Relaxed structures from a DFT study of O on C's site at the Si core of the basal 30° Shockley partial in SiC (P63mc)

They can include metastable forms and reference structures, such as a clean host or a free molecule. Learned potentials proposed many of the starting structures, and made any amorphous part.

The defect in the dipole's cell (C447OSi448), relaxed in r2SCAN:
896
Lattice="19.1785 -20.1684 -0.681 18.2296 20.1684 0.7312 0 0 12.3107" pbc="T T T"
Si 11.87 0.265 0.048
Si 17.151 0.311 0.033
Si 20.824 -2.2 0.144
C 15.399 -0.33 0.089
C 17.269 -17.957 0.189
Si 20.834 -17.333 0.196
C 20.887 -15.443 0.25
C 20.897 -5.356 0.25
Si 19.107 -4.729 0.235
C 19.056 -2.833 0.163
C 24.402 -2.827 0.209
Si 15.493 -2.219 0.196
C 15.552 -15.434 0.28
Si 19.113 -14.809 0.258
C 19.14 -12.914 0.29
C 24.501 -12.928 0.319
Si 15.585 -12.287 0.321
Si 20.925 -12.291 0.294
C 15.592 -10.403 0.324
C 20.931 -10.4 0.308
Si 17.369 -9.772 0.304
Si 22.713 -9.765 0.332
C 17.362 -7.879 0.289
C 22.705 -7.864 0.329
Si 15.582 -7.26 0.301
Si 20.918 -7.246 0.291
C 15.562 -5.375 0.274
Si 13.782 -4.755 0.313
Si 24.466 -4.708 0.296
C 13.743 -2.862 0.277
Si 10.25 -2.318 0.338
C 13.806 -12.901 0.357
C 10.256 -10.391 0.421
C 26.287 -10.405 0.394
Si 12.036 -9.773 0.372
C 12.032 -7.891 0.355
Si 10.252 -7.285 0.415
Si 26.282 -7.213 0.411
C 10.248 -5.413 0.421
C 26.274 -5.302 0.396
Si 26.145 -2.098 0.449
Si 28.07 -9.768 0.46
C 28.064 -7.856 0.49
Si 8.478 -4.785 0.495
C 8.486 -2.906 0.535
C 31.666 -5.347 0.607
Si 29.885 -4.693 0.559
C 29.927 -2.793 0.621
Si 8.667 0.248 0.593
C 3.217 -2.845 0.667
Si 4.996 -2.222 0.651
Si 31.745 -2.191 0.698
C 5.072 -0.328 0.749
C 31.88 -0.296 0.834
Si 3.323 0.312 0.778
Si 35.419 0.321 0.837
Si 30.151 0.353 0.903
C 3.424 2.202 0.875
Si 7.05 2.787 0.94
C 8.848 2.114 0.991
C 30.213 2.251 1.016
Si 33.74 2.846 0.956
C 7.09 4.684 0.999
Si 5.303 5.337 0.967
Si 7.112 7.859 1.047
Si 28.497 2.991 1.13
Si 10.699 5.296 1.125
Si 32.019 5.378 1.06
C 10.69 7.211 1.129
C 28.496 4.838 1.151
Si 26.709 5.413 1.223
C 26.708 7.293 1.22
Si 12.472 7.853 1.209
Si 28.487 7.905 1.163
C 12.463 9.754 1.22
Si 24.926 10.398 1.222
C 24.927 12.28 1.22
C 25.042 2.119 1.258
Si 23.261 2.81 1.349
C 12.498 4.683 1.26
C 23.2 4.72 1.308
Si 16.08 5.349 1.328
Si 21.417 5.355 1.335
C 16.053 7.245 1.285
C 21.39 7.253 1.304
Si 17.829 7.874 1.304
Si 23.156 7.892 1.277
C 17.817 9.764 1.292
C 23.149 9.773 1.261
Si 14.247 10.39 1.265
Si 19.596 10.398 1.291
C 14.25 12.292 1.286
C 19.601 12.292 1.299
Si 12.468 12.926 1.256
Si 17.825 12.915 1.309
Si 23.157 12.908 1.267
C 17.849 14.805 1.341
C 23.172 14.791 1.3
Si 16.077 15.438 1.343
Si 21.408 15.43 1.337
C 14.342 2.189 1.423
C 19.713 2.212 1.421
Si 12.526 2.786 1.355
Si 17.923 2.835 1.424
C 17.869 4.724 1.356
C 16.128 17.334 1.403
Si 17.919 17.963 1.419
C 23.35 -0.339 1.542
Si 25.168 0.076 1.495
Si 19.82 0.317 1.535
C 18 19.859 1.496
C 18.068 -0.322 1.575
Si 14.454 0.298 1.602
C 19.93 -17.96 1.72
Si 18.166 -17.329 1.737
C 16.395 -2.846 1.735
C 21.71 -2.841 1.714
Si 18.153 -2.211 1.691
Si 23.474 -2.215 1.71
C 12.665 -0.351 1.696
C 18.215 -15.44 1.791
Si 16.447 -14.805 1.819
Si 21.792 -14.816 1.799
C 21.818 -12.918 1.831
Si 18.252 -12.29 1.834
C 18.259 -10.402 1.842
Si 20.038 -9.769 1.843
C 14.694 -7.88 1.848
C 20.03 -7.873 1.832
Si 18.248 -7.253 1.821
C 18.226 -5.365 1.786
C 23.576 -5.342 1.839
Si 16.442 -4.739 1.796
Si 21.775 -4.729 1.79
Si 12.829 -2.234 1.808
C 16.471 -12.912 1.851
Si 12.925 -12.272 1.907
Si 23.606 -12.296 1.856
C 12.928 -10.396 1.902
C 23.609 -10.399 1.877
Si 14.702 -9.77 1.866
Si 25.393 -9.763 1.924
C 25.386 -7.853 1.937
Si 12.913 -7.265 1.883
Si 23.596 -7.236 1.876
C 12.894 -5.379 1.867
Si 11.113 -4.758 1.943
C 27.223 -2.783 1.926
Si 9.363 -9.775 1.969
C 9.361 -7.898 1.959
Si 7.588 -7.276 2.019
Si 28.967 -7.231 2.047
C 7.596 -5.401 2.044
Si 27.192 -4.682 1.952
C 11.067 -2.831 1.951
C 28.979 -5.331 2.07
Si 5.837 -4.75 2.104
Si 7.664 -2.259 2.117
Si 32.577 -4.722 2.168
C 5.875 -2.856 2.164
C 32.627 -2.824 2.235
Si 2.345 -2.209 2.217
Si 29.045 -2.171 2.167
C 7.826 -0.367 2.196
Si 34.428 -2.201 2.27
C 2.417 -0.314 2.294
Si 0.665 0.318 2.317
Si 6.024 0.287 2.278
Si 27.591 0.519 2.311
C 29.246 -0.288 2.421
C 34.518 -0.306 2.365
Si 32.761 0.33 2.4
C 6.125 2.174 2.446
Si 4.343 2.819 2.431
C 32.848 2.22 2.491
C 4.394 4.712 2.49
Si 9.782 2.727 2.622
Si 31.098 2.866 2.557
C 9.792 4.645 2.628
C 31.128 4.754 2.605
Si 8.001 5.308 2.563
C 8.008 7.22 2.591
C 27.625 2.343 2.669
Si 29.374 5.425 2.682
C 29.378 7.3 2.694
Si 9.792 7.848 2.658
C 9.787 9.754 2.687
Si 25.852 2.868 2.777
C 25.826 4.759 2.769
Si 13.396 5.329 2.801
Si 24.059 5.381 2.829
C 13.375 7.231 2.763
C 18.723 7.252 2.848
C 24.045 7.271 2.811
Si 15.154 7.865 2.812
Si 20.496 7.879 2.841
Si 25.817 7.9 2.764
C 15.143 9.759 2.809
C 20.486 9.767 2.826
C 25.814 9.775 2.751
Si 11.569 10.39 2.752
Si 16.924 10.394 2.829
Si 22.261 10.4 2.804
C 11.57 12.296 2.781
C 16.929 12.291 2.844
C 22.266 12.289 2.808
Si 15.15 12.915 2.834
Si 20.493 12.914 2.838
C 11.608 2.135 2.898
C 22.368 2.213 2.912
Si 15.242 2.823 2.95
Si 20.587 2.84 2.942
C 15.193 4.713 2.867
C 20.533 4.729 2.886
Si 18.75 5.357 2.886
C 15.175 14.808 2.867
C 20.514 14.801 2.87
Si 18.746 15.435 2.89
C 18.792 17.329 2.947
Si 22.458 0.32 3.048
C 17.041 2.205 2.973
C 15.407 -0.334 3.132
C 20.703 -0.316 3.098
C 26.098 -0.281 3.11
Si 17.154 0.309 3.089
C 19.045 -2.836 3.248
Si 20.808 -2.204 3.226
C 17.27 -17.957 3.267
Si 20.835 -17.334 3.271
C 20.887 -15.443 3.327
Si 19.113 -14.81 3.336
C 15.563 -5.375 3.349
C 20.892 -5.361 3.335
Si 19.102 -4.731 3.316
C 13.743 -2.866 3.334
C 24.452 -2.801 3.287
Si 15.493 -2.223 3.261
Si 11.794 0.255 3.297
C 15.554 -15.433 3.357
C 13.807 -12.902 3.434
C 19.14 -12.914 3.368
C 24.499 -12.925 3.397
Si 15.586 -12.287 3.397
Si 20.925 -12.291 3.371
C 15.592 -10.403 3.398
C 20.931 -10.4 3.385
Si 12.036 -9.773 3.448
Si 17.369 -9.772 3.381
Si 22.713 -9.767 3.41
C 12.032 -7.892 3.432
C 17.362 -7.879 3.365
C 22.704 -7.867 3.409
Si 15.583 -7.26 3.378
Si 20.916 -7.249 3.373
Si 13.783 -4.757 3.385
Si 24.478 -4.702 3.377
Si 26.257 -2.151 3.371
C 10.255 -10.389 3.499
C 26.287 -10.406 3.473
Si 28.071 -9.772 3.538
Si 10.252 -7.286 3.483
Si 26.282 -7.224 3.491
C 10.247 -5.415 3.491
C 26.279 -5.321 3.472
C 28.067 -7.862 3.568
Si 8.475 -4.79 3.583
Si 29.891 -4.704 3.641
C 8.474 -2.917 3.646
Si 10.229 -2.316 3.598
C 31.671 -5.351 3.685
C 3.218 -2.845 3.738
C 29.936 -2.804 3.712
Si 4.998 -2.222 3.72
Si 31.745 -2.188 3.782
C 5.081 -0.327 3.793
Si 3.327 0.311 3.835
Si 8.594 0.262 3.842
C 31.848 -0.293 3.924
Si 35.42 0.321 3.915
C 3.427 2.201 3.949
Si 30.087 0.353 3.985
Si 7.036 2.802 4.025
Si 33.741 2.847 4.034
Si 5.299 5.342 4.046
C 8.813 2.138 4.087
C 30.204 2.24 4.094
C 7.082 4.694 4.079
Si 32.02 5.377 4.137
Si 7.111 7.858 4.125
C 10.219 -0.506 4.16
Si 28.472 2.92 4.199
C 28.485 4.797 4.222
Si 10.7 5.296 4.2
C 10.691 7.211 4.205
Si 28.485 7.907 4.239
C 12.504 4.688 4.332
Si 26.71 5.404 4.292
C 26.708 7.287 4.292
Si 12.473 7.851 4.287
C 12.465 9.751 4.3
C 23.149 9.774 4.336
Si 14.248 10.389 4.343
Si 24.925 10.4 4.297
C 24.928 12.282 4.296
Si 12.471 12.921 4.334
Si 23.157 12.909 4.342
C 24.998 2.254 4.363
Si 12.539 2.796 4.427
Si 23.227 2.86 4.428
C 17.866 4.724 4.433
C 23.183 4.748 4.386
Si 16.078 5.347 4.405
Si 21.407 5.37 4.412
C 16.052 7.244 4.362
C 21.385 7.262 4.382
Si 17.828 7.874 4.38
Si 23.155 7.893 4.352
C 17.817 9.764 4.369
Si 19.596 10.397 4.367
C 14.252 12.29 4.364
C 19.602 12.291 4.376
Si 17.825 12.914 4.387
C 17.85 14.804 4.42
C 23.172 14.792 4.373
Si 16.078 15.438 4.421
Si 21.408 15.431 4.412
Si 25.112 0.368 4.516
C 14.36 2.191 4.495
C 19.707 2.213 4.499
Si 17.918 2.834 4.501
C 16.129 17.333 4.481
Si 17.919 17.963 4.497
C 23.363 -0.296 4.596
Si 19.796 0.317 4.614
C 18 19.858 4.575
C 18.041 -0.321 4.657
Si 14.54 0.297 4.664
C 19.933 -17.961 4.798
Si 18.167 -17.33 4.815
C 16.381 -2.843 4.815
C 21.732 -2.824 4.782
Si 18.141 -2.21 4.77
Si 23.505 -2.18 4.778
C 12.85 -0.366 4.752
C 18.216 -15.44 4.869
Si 16.447 -14.805 4.897
Si 21.789 -14.812 4.877
C 16.47 -12.911 4.929
C 21.817 -12.915 4.909
Si 18.251 -12.29 4.912
Si 23.605 -12.296 4.934
C 18.258 -10.402 4.92
Si 14.707 -9.776 4.943
Si 20.038 -9.77 4.922
C 14.705 -7.893 4.926
C 20.028 -7.875 4.912
Si 18.245 -7.254 4.9
C 12.928 -5.418 4.945
C 18.22 -5.365 4.865
C 23.58 -5.34 4.914
Si 16.435 -4.738 4.875
Si 21.782 -4.721 4.864
Si 12.875 -2.261 4.883
Si 12.924 -12.272 4.982
C 12.928 -10.395 4.98
C 23.609 -10.4 4.956
Si 9.365 -9.769 5.046
Si 25.393 -9.764 5.004
C 9.364 -7.889 5.037
C 25.386 -7.855 5.018
Si 12.93 -7.285 4.96
Si 23.596 -7.235 4.952
Si 11.154 -4.837 5.017
Si 27.189 -4.674 5.018
C 11.168 -3.008 5.021
C 27.204 -2.756 4.961
Si 7.587 -7.277 5.098
Si 28.965 -7.23 5.125
C 7.589 -5.405 5.124
C 28.975 -5.328 5.148
Si 5.827 -4.756 5.183
Si 32.58 -4.724 5.246
C 5.842 -2.87 5.243
Si 7.601 -2.251 5.199
Si 29.023 -2.154 5.242
C 32.633 -2.827 5.312
Si 2.352 -2.209 5.295
Si 34.43 -2.201 5.347
C 7.614 -0.358 5.296
C 2.436 -0.314 5.371
C 34.521 -0.306 5.438
Si 0.673 0.317 5.394
Si 5.928 0.303 5.37
C 29.161 -0.265 5.502
Si 32.766 0.331 5.466
C 6.101 2.188 5.527
Si 4.333 2.831 5.511
C 32.846 2.221 5.566
Si 31.095 2.864 5.627
C 4.388 4.719 5.568
Si 8.003 5.309 5.64
C 27.59 2.377 5.75
Si 9.801 2.74 5.689
C 9.798 4.652 5.705
C 31.127 4.753 5.678
Si 29.371 5.42 5.744
C 8.008 7.221 5.669
Si 9.793 7.847 5.737
C 13.374 7.228 5.843
C 29.377 7.297 5.764
Si 25.818 7.905 5.838
C 9.787 9.753 5.766
C 25.816 9.78 5.826
Si 11.569 10.39 5.83
C 10.245 -0.515 5.901
Si 25.837 2.936 5.864
C 15.191 4.712 5.948
C 25.823 4.803 5.854
Si 13.394 5.325 5.882
Si 24.051 5.401 5.906
C 18.721 7.255 5.926
C 24.042 7.285 5.889
Si 15.154 7.865 5.89
Si 20.494 7.884 5.919
C 15.143 9.758 5.887
C 20.485 9.77 5.904
Si 16.924 10.393 5.907
Si 22.262 10.402 5.881
C 11.569 12.297 5.859
C 16.93 12.29 5.921
C 22.267 12.291 5.885
Si 15.151 12.914 5.913
Si 20.494 12.915 5.915
C 15.176 14.807 5.945
C 20.516 14.802 5.948
C 25.949 -0.29 6.038
C 11.639 2.154 5.957
C 22.357 2.229 5.991
Si 15.238 2.822 6.03
Si 20.578 2.847 6.021
C 20.528 4.736 5.963
Si 18.746 5.36 5.963
Si 18.747 15.436 5.968
C 18.795 17.331 6.026
Si 22.445 0.334 6.108
Si 27.588 0.558 6.109
C 17.038 2.206 6.055
C 15.398 -0.33 6.246
C 20.7 -0.314 6.167
Si 11.87 0.265 6.204
Si 17.149 0.311 6.189
C 17.268 -17.957 6.344
C 19.05 -2.835 6.32
Si 20.815 -2.201 6.297
Si 20.834 -17.333 6.351
C 15.552 -15.433 6.434
C 20.887 -15.443 6.405
Si 19.113 -14.809 6.414
C 19.14 -12.914 6.446
Si 20.925 -12.291 6.45
C 17.361 -7.879 6.445
Si 20.917 -7.246 6.449
C 15.562 -5.375 6.43
C 20.895 -5.355 6.409
Si 19.104 -4.73 6.392
C 13.742 -2.862 6.433
C 24.431 -2.802 6.361
Si 15.492 -2.219 6.352
Si 26.207 -2.137 6.395
C 13.805 -12.901 6.511
C 24.502 -12.928 6.475
Si 15.585 -12.287 6.476
C 15.592 -10.403 6.479
C 20.931 -10.399 6.464
Si 12.037 -9.771 6.527
Si 17.369 -9.772 6.46
Si 22.713 -9.764 6.488
C 12.033 -7.89 6.51
C 22.705 -7.863 6.487
Si 15.582 -7.26 6.456
C 26.278 -5.305 6.547
Si 13.782 -4.755 6.468
Si 24.472 -4.699 6.453
Si 10.25 -2.318 6.493
C 10.258 -10.386 6.575
C 26.287 -10.405 6.552
Si 28.07 -9.769 6.616
C 28.066 -7.857 6.646
Si 10.252 -7.284 6.57
Si 26.283 -7.215 6.568
C 10.249 -5.412 6.576
Si 8.478 -4.784 6.65
Si 29.892 -4.699 6.716
C 8.486 -2.906 6.691
Si 8.667 0.248 6.748
C 31.67 -5.35 6.762
C 3.217 -2.845 6.822
C 29.936 -2.8 6.779
Si 4.996 -2.222 6.806
Si 31.748 -2.191 6.854
C 5.072 -0.328 6.905
Si 3.323 0.312 6.933
C 31.874 -0.295 6.989
Si 35.417 0.321 6.991
C 3.424 2.202 7.03
Si 30.135 0.346 7.055
C 8.848 2.114 7.146
Si 7.05 2.787 7.096
Si 33.739 2.846 7.109
Si 5.303 5.337 7.123
C 30.2 2.245 7.166
C 7.09 4.684 7.155
Si 32.018 5.377 7.213
Si 7.112 7.859 7.203
Si 28.479 2.976 7.272
C 28.491 4.833 7.298
Si 10.699 5.296 7.281
C 10.69 7.211 7.285
Si 28.489 7.911 7.314
C 24.995 2.264 7.429
C 12.499 4.684 7.416
Si 26.714 5.436 7.368
C 16.052 7.246 7.44
C 26.711 7.308 7.371
Si 12.473 7.852 7.366
Si 23.153 7.9 7.43
C 12.464 9.753 7.378
C 17.817 9.765 7.448
C 23.149 9.778 7.415
Si 14.248 10.39 7.421
Si 19.596 10.399 7.445
Si 24.926 10.4 7.376
C 14.251 12.291 7.442
C 24.928 12.281 7.374
Si 12.47 12.923 7.412
Si 23.157 12.908 7.422
Si 25.054 0.358 7.526
Si 12.526 2.786 7.511
Si 23.221 2.872 7.505
C 17.866 4.726 7.511
C 23.181 4.758 7.463
Si 16.078 5.35 7.483
Si 21.403 5.375 7.49
C 21.383 7.267 7.46
Si 17.827 7.876 7.458
C 19.601 12.293 7.454
Si 17.825 12.915 7.465
C 17.849 14.805 7.497
C 23.172 14.791 7.455
Si 16.077 15.438 7.499
Si 21.408 15.43 7.493
C 14.343 2.19 7.579
C 19.706 2.216 7.578
Si 17.919 2.837 7.58
C 16.127 17.334 7.56
Si 17.918 17.963 7.575
C 18.064 -0.322 7.736
C 23.329 -0.292 7.671
Si 19.812 0.321 7.694
C 17.999 19.859 7.65
Si 18.152 -2.211 7.848
Si 14.455 0.299 7.758
C 19.93 -17.96 7.875
Si 18.166 -17.329 7.892
C 18.214 -15.44 7.946
C 18.225 -5.364 7.943
Si 21.781 -4.718 7.942
C 16.395 -2.846 7.891
C 21.728 -2.822 7.859
Si 23.497 -2.178 7.856
C 12.665 -0.351 7.852
Si 16.446 -14.804 7.974
Si 21.792 -14.816 7.954
C 16.47 -12.912 8.006
C 21.819 -12.917 7.987
Si 18.251 -12.29 7.989
Si 23.607 -12.294 8.011
C 18.259 -10.402 7.997
C 23.61 -10.397 8.033
Si 14.703 -9.77 8.021
Si 20.038 -9.768 7.999
C 14.694 -7.879 8.004
C 20.029 -7.872 7.989
Si 12.913 -7.265 8.038
Si 18.247 -7.253 7.978
Si 23.596 -7.23 8.031
C 12.894 -5.378 8.023
C 23.58 -5.334 7.992
Si 16.441 -4.739 7.952
C 27.203 -2.717 8.023
Si 12.829 -2.234 7.965
Si 12.925 -12.271 8.061
C 12.928 -10.395 8.057
Si 9.364 -9.772 8.124
Si 25.394 -9.759 8.082
C 9.362 -7.897 8.114
C 25.388 -7.844 8.097
Si 11.113 -4.757 8.099
Si 27.188 -4.649 8.092
C 11.067 -2.831 8.107
Si 7.588 -7.276 8.174
Si 28.963 -7.222 8.203
C 7.596 -5.4 8.199
C 28.971 -5.315 8.225
Si 5.837 -4.75 8.26
Si 32.574 -4.72 8.325
C 5.875 -2.856 8.319
Si 7.664 -2.259 8.273
Si 29.042 -2.154 8.318
C 32.622 -2.823 8.394
Si 2.345 -2.209 8.372
Si 34.425 -2.2 8.427
C 7.825 -0.367 8.351
C 2.417 -0.314 8.449
Si 6.024 0.287 8.434
C 34.518 -0.305 8.52
Si 0.664 0.318 8.472
Si 27.627 0.564 8.456
C 29.263 -0.285 8.603
Si 32.76 0.331 8.552
C 6.125 2.174 8.602
C 32.845 2.221 8.643
Si 4.343 2.819 8.587
C 4.394 4.712 8.645
Si 31.095 2.867 8.705
Si 8.001 5.309 8.719
C 8.008 7.221 8.746
C 27.616 2.382 8.838
Si 9.782 2.727 8.777
C 9.792 4.645 8.784
C 31.126 4.755 8.756
Si 29.372 5.428 8.829
C 29.377 7.303 8.845
Si 9.793 7.85 8.815
C 9.786 9.756 8.844
Si 25.855 2.961 8.921
C 25.832 4.82 8.92
C 13.375 7.231 8.92
Si 25.818 7.907 8.92
C 25.815 9.78 8.907
Si 11.568 10.393 8.908
C 11.567 12.302 8.936
C 26.019 -0.237 9.011
C 15.193 4.713 9.024
C 20.527 4.738 9.042
Si 13.396 5.329 8.957
Si 18.745 5.362 9.042
Si 24.053 5.409 8.983
C 18.72 7.256 9.004
C 24.042 7.29 8.966
Si 15.154 7.866 8.968
Si 20.492 7.887 8.997
C 15.143 9.759 8.966
C 20.485 9.772 8.982
Si 16.924 10.394 8.985
Si 22.261 10.403 8.96
C 16.929 12.292 9
C 22.266 12.291 8.964
Si 15.149 12.916 8.991
Si 20.493 12.914 8.994
C 15.173 14.809 9.024
C 20.514 14.801 9.026
Si 18.746 15.435 9.045
C 11.608 2.136 9.053
C 17.041 2.206 9.13
C 22.355 2.236 9.069
Si 15.241 2.824 9.106
Si 20.575 2.85 9.1
C 18.792 17.33 9.103
Si 17.155 0.311 9.248
Si 22.455 0.343 9.199
C 15.408 -0.334 9.29
C 20.714 -0.311 9.259
C 17.269 -17.957 9.421
Si 20.835 -17.334 9.427
C 19.054 -2.832 9.401
C 24.443 -2.783 9.43
Si 15.493 -2.222 9.417
Si 20.821 -2.199 9.379
C 15.552 -15.433 9.511
C 20.887 -15.443 9.482
Si 19.113 -14.81 9.491
C 19.14 -12.914 9.523
Si 20.925 -12.291 9.527
C 20.931 -10.4 9.541
Si 17.369 -9.772 9.536
C 17.361 -7.879 9.521
Si 15.583 -7.26 9.534
Si 20.918 -7.244 9.527
C 15.563 -5.375 9.505
C 20.896 -5.352 9.489
Si 13.783 -4.757 9.541
Si 19.105 -4.728 9.471
Si 24.477 -4.685 9.528
C 13.744 -2.866 9.49
Si 26.215 -2.085 9.472
Si 11.793 0.255 9.452
C 13.806 -12.901 9.589
C 24.5 -12.924 9.552
Si 15.585 -12.287 9.552
C 15.592 -10.402 9.554
C 26.288 -10.404 9.628
Si 12.037 -9.772 9.603
Si 22.713 -9.765 9.565
C 12.033 -7.891 9.588
C 22.703 -7.866 9.562
Si 10.252 -7.286 9.639
Si 26.285 -7.2 9.648
C 10.247 -5.415 9.647
C 26.282 -5.279 9.627
C 10.256 -10.387 9.654
Si 28.069 -9.765 9.694
C 28.064 -7.85 9.723
Si 8.475 -4.79 9.739
C 31.662 -5.345 9.842
Si 29.88 -4.69 9.801
C 8.474 -2.917 9.802
Si 10.229 -2.316 9.754
C 3.218 -2.845 9.894
C 29.911 -2.792 9.875
Si 4.998 -2.222 9.875
Si 31.734 -2.183 9.941
C 5.081 -0.327 9.948
Si 3.327 0.311 9.99
Si 8.594 0.262 9.997
C 31.858 -0.289 10.083
Si 35.421 0.321 10.07
Si 30.105 0.364 10.145
C 3.427 2.201 10.105
C 8.812 2.138 10.243
C 30.211 2.251 10.246
Si 7.036 2.802 10.181
Si 33.74 2.847 10.187
C 7.082 4.694 10.234
Si 5.3 5.342 10.201
C 10.219 -0.506 10.316
Si 32.019 5.378 10.291
Si 7.111 7.86 10.28
Si 25.109 0.511 10.423
Si 28.488 2.949 10.354
C 28.49 4.818 10.377
Si 10.701 5.297 10.355
C 10.691 7.212 10.361
Si 12.473 7.853 10.443
Si 28.487 7.91 10.395
C 24.987 2.344 10.466
C 12.504 4.688 10.487
C 23.175 4.773 10.539
Si 26.713 5.418 10.455
C 16.052 7.245 10.519
C 21.381 7.27 10.537
C 26.709 7.297 10.454
Si 17.828 7.875 10.537
Si 23.153 7.897 10.51
C 12.463 9.755 10.456
C 17.817 9.765 10.526
C 23.149 9.777 10.494
Si 14.246 10.391 10.499
Si 19.596 10.398 10.524
Si 24.926 10.4 10.454
C 14.248 12.293 10.52
C 19.601 12.292 10.533
C 24.928 12.282 10.452
Si 12.466 12.927 10.49
Si 17.825 12.915 10.543
Si 23.157 12.909 10.498
C 23.172 14.792 10.528
Si 12.539 2.796 10.582
Si 23.214 2.897 10.576
C 17.867 4.724 10.59
Si 16.078 5.348 10.562
Si 21.401 5.381 10.567
C 17.849 14.805 10.575
Si 16.077 15.438 10.577
Si 21.408 15.431 10.568
C 16.128 17.334 10.637
C 14.359 2.191 10.651
C 19.709 2.214 10.658
Si 17.919 2.835 10.66
Si 17.919 17.963 10.652
C 18 19.859 10.73
C 18.05 -0.32 10.815
C 23.441 -0.27 10.754
Si 14.539 0.298 10.82
Si 19.809 0.32 10.777
C 21.747 -2.81 10.937
Si 18.147 -2.209 10.925
Si 23.528 -2.172 10.936
C 12.849 -0.366 10.908
C 19.932 -17.961 10.953
Si 18.167 -17.33 10.97
C 18.215 -15.44 11.024
Si 21.789 -14.812 11.032
C 18.222 -5.363 11.02
Si 16.437 -4.737 11.03
Si 21.789 -4.714 11.019
C 16.385 -2.842 10.969
Si 12.875 -2.261 11.038
Si 16.446 -14.805 11.052
C 16.47 -12.911 11.084
C 21.817 -12.915 11.064
Si 12.925 -12.271 11.139
Si 18.251 -12.29 11.067
Si 23.606 -12.295 11.089
C 12.928 -10.394 11.135
C 18.259 -10.402 11.075
C 23.61 -10.398 11.11
Si 14.707 -9.776 11.099
Si 20.038 -9.769 11.076
C 14.705 -7.892 11.081
C 20.028 -7.873 11.065
Si 12.93 -7.285 11.116
Si 18.246 -7.252 11.055
Si 23.596 -7.234 11.104
C 12.927 -5.418 11.1
C 23.582 -5.343 11.061
Si 9.365 -9.77 11.203
Si 25.394 -9.76 11.157
C 9.364 -7.89 11.193
C 25.387 -7.848 11.17
Si 11.154 -4.837 11.173
Si 27.162 -4.61 11.192
C 11.168 -3.008 11.176
C 27.132 -2.627 11.171
Si 7.587 -7.278 11.254
Si 28.954 -7.213 11.281
C 7.589 -5.405 11.28
C 28.954 -5.3 11.306
Si 5.827 -4.756 11.338
Si 32.576 -4.721 11.401
C 5.842 -2.87 11.399
Si 7.601 -2.251 11.354
Si 2.352 -2.209 11.45
Si 28.992 -2.122 11.41
C 32.628 -2.825 11.466
Si 34.428 -2.2 11.502
C 7.614 -0.358 11.452
C 2.436 -0.314 11.526
O 26.216 0.104 11.538
Si 0.673 0.317 11.549
Si 5.928 0.303 11.525
C 34.525 -0.306 11.595
Si 32.773 0.333 11.621
C 29.172 -0.235 11.662
C 6.1 2.188 11.682
C 32.85 2.222 11.721
Si 4.333 2.831 11.667
C 4.388 4.72 11.723
Si 9.8 2.74 11.844
Si 31.101 2.869 11.783
C 31.128 4.756 11.835
Si 8.003 5.31 11.795
C 8.008 7.221 11.824
C 27.629 2.416 11.914
C 9.797 4.652 11.861
Si 29.374 5.427 11.903
C 29.378 7.301 11.922
Si 9.793 7.849 11.891
C 9.786 9.756 11.921
Si 25.848 2.908 12.025
C 25.823 4.786 12.014
Si 13.394 5.326 12.038
C 13.374 7.229 11.998
C 24.043 7.281 12.046
Si 15.154 7.865 12.046
Si 25.817 7.904 12
C 15.142 9.759 12.042
C 25.816 9.779 11.985
Si 11.566 10.396 11.985
Si 22.262 10.402 12.039
C 11.562 12.308 12.014
C 22.267 12.291 12.042
C 10.245 -0.515 12.056
C 11.639 2.154 12.113
C 22.373 2.224 12.141
C 15.191 4.712 12.104
C 20.533 4.732 12.119
Si 18.75 5.358 12.121
Si 24.055 5.395 12.066
C 18.723 7.253 12.082
Si 20.496 7.882 12.077
C 20.486 9.769 12.062
Si 16.924 10.394 12.063
C 16.929 12.291 12.077
Si 15.149 12.916 12.068
Si 20.494 12.915 12.071
C 15.174 14.808 12.1
C 20.516 14.802 12.104
Si 18.747 15.436 12.123
Si 27.615 0.615 12.203
C 17.038 2.205 12.211
Si 15.238 2.822 12.186
Si 20.588 2.843 12.179
C 18.795 17.331 12.181
C 20.735 -0.311 12.324
Si 22.499 0.333 12.276
